Relaxed structures: Ag3In2GaSe6

One point defect at a time was put into Ag3In2GaSe6: Se vacancy (site 3 of 6); Se vacancy (site 4 of 6); In-on-Ag antisite (site 1 of 4). The perfect cell has 24 atoms. Its lattice was held, and the atoms relaxed.

Ag3In2GaSe6 (C2), relaxed in HSE06 (VASP):
{"group": "C2", "cell": {"a": 8.648, "b": 11.615, "c": 13.682, "beta": 108.4}, "sites": [["Ag", "2a", 0, 0.0007, 0], ["Ag", "2b", 0, 0.2521, 0.5], ["Ag", "4c", 0.1688, 0.5047, 0.3293], ["Ag", "4c", 0.1735, 0.7541, 0.8416], ["Ga", "4c", 0.1665, 0.2524, 0.8325], ["In", "2a", 0, 0.5027, 0], ["In", "2b", 0, 0.7555, 0.5], ["In", "4c", 0.168, 0.0039, 0.3287], ["Se", "4c", 0.0625, 0.3717, 0.1627], ["Se", "4c", 0.0817, 0.1341, 0.6781], ["Se", "4c", 0.0851, 0.6322, 0.6666], ["Se", "4c", 0.1011, 0.8696, 0.1682], ["Se", "4c", 0.2442, 0.8828, 0.4968], ["Se", "4c", 0.246, 0.1312, 0.985]]}

A neutral Se vacancy (site 3 of 6) in Ag3In2GaSe6 (C2), 24-atom cell, relaxed in HSE06 (VASP):
23
Lattice="-4.3238 -5.8074 0.0033 -4.3238 5.8074 0.0033 -4.328 0 -12.9798" pbc="T T T"
In -8.563 -0.002 -12.974
Se -10.723 -1.46 -12.791
Ag -6.423 -2.953 -10.962
Se -8.769 -4.27 -10.778
Se -8.439 1.488 -10.826
Ga -6.453 2.913 -10.828
Se -6.559 4.242 -8.786
In -4.394 -0.082 -8.726
Se -6.477 -1.61 -8.621
Ag -8.633 -0.021 -8.6
Ag -6.948 2.304 -7.044
Se -4.453 1.418 -6.589
In -6.541 -3.031 -6.43
Se -8.999 1.009 -6.162
Se -6.593 -1.603 -4.284
Ag -4.915 0.356 -4.263
In -8.959 -0.491 -3.803
Se -8.1 1.679 -2.34
Ga -6.081 3.225 -2.271
Se -4.215 1.58 -2.089
Ag -6.106 -2.978 -1.999
Ag -4.198 -5.547 -0.15
Se -2.023 -1.395 -0.14

A neutral Se vacancy (site 3 of 6) in Ag3In2GaSe6 (C2), 24-atom cell, relaxed in PBEsol (VASP):
23
Lattice="-4.2536 -5.809 0.0027 -4.2536 5.809 0.0027 -4.2594 0 -12.7639" pbc="T T T"
Se -10.646 -1.429 -12.602
Se -8.592 -4.274 -10.685
Ag -6.321 -2.967 -10.746
Se -8.336 1.486 -10.605
Ga -6.347 2.922 -10.649
In -4.292 -0.06 -8.596
Se -6.39 4.244 -8.598
Se -6.385 -1.593 -8.509
Ag -8.456 0.014 -8.445
Ag -6.894 2.25 -7.034
Se -4.435 1.469 -6.474
In -6.429 -3.006 -6.308
Se -8.857 0.981 -6.061
Ag -4.865 0.394 -4.211
Se -6.41 -1.614 -4.127
In -8.8 -0.522 -3.707
Se -7.962 1.682 -2.314
Ga -5.947 3.214 -2.232
Se -4.076 1.57 -2.089
Ag -5.97 -2.997 -1.877
Ag -4.251 -5.547 -0.233
Se -1.978 -1.432 -0.085
In -4.193 -0.014 0.003

A neutral Se vacancy (site 3 of 6) in Ag3In2GaSe6 (C2), 24-atom cell, relaxed in r2SCAN (VASP):
23
Lattice="-4.3132 -5.7906 0.0022 -4.3132 5.7906 0.0022 -4.3206 0 -12.9482" pbc="T T T"
Se -10.756 -1.418 -12.752
Ag -6.419 -2.958 -10.936
Se -8.752 -4.253 -10.782
Se -8.428 1.488 -10.795
Ga -6.445 2.921 -10.799
In -4.373 -0.069 -8.7
Se -6.519 4.234 -8.746
Se -6.452 -1.619 -8.602
Ag -8.569 0.005 -8.592
Ag -7.003 2.253 -7.09
Se -4.485 1.444 -6.563
In -6.536 -3.018 -6.389
Se -9.01 0.957 -6.152
Ag -4.919 0.369 -4.253
Se -6.538 -1.628 -4.213
In -8.919 -0.512 -3.796
Se -8.036 1.685 -2.382
Ga -6.023 3.223 -2.283
Se -4.157 1.572 -2.095
Ag -6.029 -3.006 -1.891
Ag -4.292 -5.462 -0.222
Se -2.009 -1.408 -0.132
In -4.235 -0.014 -0.001

A neutral Se vacancy (site 4 of 6) in Ag3In2GaSe6 (C2), 24-atom cell, relaxed in HSE06 (VASP):
23
Lattice="-4.3238 -5.8074 0.0033 -4.3238 5.8074 0.0033 -4.328 0 -12.9798" pbc="T T T"
Se -6.699 -1.598 -12.934
Se -10.853 -1.547 -12.776
In -8.818 0.267 -12.389
Ag -10.14 2.435 -10.939
Se -8.734 -4.305 -10.826
Ga -6.044 3.215 -10.742
Ag -8.738 0.266 -9.481
Se -6.484 -1.601 -8.895
In -4.413 -0.041 -8.718
Se -6.496 4.317 -8.705
Se -8.734 1.283 -6.684
In -6.507 -2.957 -6.629
Se -4.297 1.314 -6.506
Ag -6.549 2.776 -6.327
Se -6.536 -1.562 -4.424
In -8.643 -0.03 -4.378
Ag -4.34 -0.037 -4.08
Se -6.451 4.255 -4.084
Se -4.196 -4.321 -2.242
Ag -6.565 -3.051 -2.116
Ga -6.506 2.917 -2.007
Se -4.562 1.444 -1.859
Ag -0.202 -0.102 -0.096

A neutral Se vacancy (site 4 of 6) in Ag3In2GaSe6 (C2), 24-atom cell, relaxed in PBEsol (VASP):
23
Lattice="-4.2536 -5.809 0.0027 -4.2536 5.809 0.0027 -4.2594 0 -12.7639" pbc="T T T"
Se -6.553 -1.631 -12.656
Se -10.718 -1.519 -12.611
In -8.681 0.264 -12.136
Se -8.521 -4.283 -10.689
Ag -9.967 2.381 -10.708
Ga -5.976 3.195 -10.578
Ag -8.61 0.272 -9.298
Se -6.44 -1.591 -8.813
In -4.355 -0.037 -8.58
Se -6.357 4.334 -8.523
Se -8.558 1.288 -6.661
In -6.415 -2.953 -6.534
Se -4.279 1.318 -6.343
Ag -6.457 2.81 -6.271
Se -6.38 -1.572 -4.304
In -8.501 -0.038 -4.332
Se -6.388 4.239 -4.059
Ag -4.259 -0.021 -4.014
Se -4.162 -4.336 -2.171
Ag -6.447 -3.028 -2.058
Ga -6.39 2.902 -1.97
Se -4.434 1.429 -1.847
Ag -0.217 -0.088 -0.068

A neutral Se vacancy (site 4 of 6) in Ag3In2GaSe6 (C2), 24-atom cell, relaxed in r2SCAN (VASP):
23
Lattice="-4.3132 -5.7906 0.0022 -4.3132 5.7906 0.0022 -4.3206 0 -12.9482" pbc="T T T"
Se -6.681 -1.614 -12.875
Se -10.855 -1.531 -12.746
In -8.797 0.259 -12.343
Ag -10.048 2.395 -10.89
Se -8.708 -4.28 -10.818
Ga -6.061 3.191 -10.715
Ag -8.708 0.299 -9.484
Se -6.493 -1.598 -8.904
In -4.411 -0.041 -8.704
Se -6.471 4.309 -8.672
Se -8.701 1.267 -6.708
In -6.497 -2.955 -6.626
Se -4.313 1.311 -6.475
Ag -6.555 2.789 -6.313
Se -6.493 -1.57 -4.402
In -8.609 -0.036 -4.382
Ag -4.32 -0.014 -4.069
Se -6.444 4.241 -4.074
Se -4.194 -4.308 -2.232
Ag -6.55 -3.035 -2.092
Ga -6.491 2.902 -1.996
Se -4.54 1.435 -1.855
Ag -0.231 -0.089 -0.1

A neutral In-on-Ag antisite (site 1 of 4) in Ag3In2GaSe6 (C2), 24-atom cell, relaxed in HSE06 (VASP):
24
Lattice="-4.3238 -5.8074 0.0033 -4.3238 5.8074 0.0033 -4.328 0 -12.9798" pbc="T T T"
Se -10.738 -1.655 -12.719
Ag -6.346 -2.942 -10.937
Se -8.466 1.411 -10.883
Ga -6.517 2.85 -10.68
Se -8.751 -4.056 -10.308
Ag -8.76 -0.177 -8.791
Se -6.665 4.273 -8.737
Se -6.506 -1.563 -8.634
In -4.45 -0.04 -8.473
Se -8.669 1.359 -6.656
In -6.488 -3.021 -6.487
Ag -6.488 2.873 -6.487
Se -4.307 1.359 -6.318
In -8.525 -0.04 -4.501
Se -6.469 -1.563 -4.339
Ag -4.216 -0.177 -4.182
Se -6.311 4.273 -4.237
Se -4.224 -4.056 -2.665
Ga -6.458 2.85 -2.293
Se -4.51 1.411 -2.09
Ag -6.63 -2.942 -2.036
Se -2.238 -1.655 -0.255
In -4.324 -5.43 0.003
In -4.324 -0.128 0.003

A neutral In-on-Ag antisite (site 1 of 4) in Ag3In2GaSe6 (C2), 24-atom cell, relaxed in PBEsol (VASP):
24
Lattice="-4.2536 -5.809 0.0027 -4.2536 5.809 0.0027 -4.2594 0 -12.7639" pbc="T T T"
Se -10.64 -1.608 -12.511
Ag -6.23 -2.934 -10.818
Se -8.369 1.403 -10.653
Ga -6.419 2.84 -10.501
Se -8.555 -4.041 -10.156
Se -6.423 -1.592 -8.555
Ag -8.594 -0.194 -8.626
Se -6.506 4.264 -8.556
In -4.372 -0.058 -8.334
Se -8.486 1.36 -6.576
In -6.383 -3.026 -6.379
Ag -6.383 2.87 -6.379
Se -4.28 1.36 -6.183
In -8.394 -0.058 -4.425
Se -6.344 -1.592 -4.203
Se -6.261 4.264 -4.203
Ag -4.172 -0.194 -4.133
Se -4.211 -4.041 -2.603
Ga -6.348 2.84 -2.258
Se -4.397 1.403 -2.106
Ag -6.536 -2.934 -1.941
Se -2.127 -1.608 -0.248
In -4.254 -5.39 0.003
In -4.254 -0.122 0.003

A neutral In-on-Ag antisite (site 1 of 4) in Ag3In2GaSe6 (C2), 24-atom cell, relaxed in r2SCAN (VASP):
24
Lattice="-4.3132 -5.7906 0.0022 -4.3132 5.7906 0.0022 -4.3206 0 -12.9482" pbc="T T T"
Se -10.74 -1.635 -12.687
Ag -6.328 -2.934 -10.934
Se -8.453 1.406 -10.838
Ga -6.505 2.842 -10.654
Se -8.719 -4.041 -10.303
Ag -8.742 -0.193 -8.768
Se -6.643 4.259 -8.71
Se -6.502 -1.568 -8.635
In -4.448 -0.039 -8.451
Se -8.632 1.356 -6.656
In -6.473 -3.015 -6.472
Ag -6.473 2.876 -6.472
Se -4.315 1.356 -6.288
In -8.499 -0.039 -4.492
Se -6.445 -1.568 -4.308
Ag -4.205 -0.193 -4.176
Se -6.303 4.259 -4.234
Se -4.228 -4.041 -2.641
Ga -6.442 2.842 -2.29
Se -4.494 1.406 -2.106
Ag -6.619 -2.934 -2.009
Se -2.207 -1.635 -0.256
In -4.313 -5.415 0.002
In -4.313 -0.12 0.002
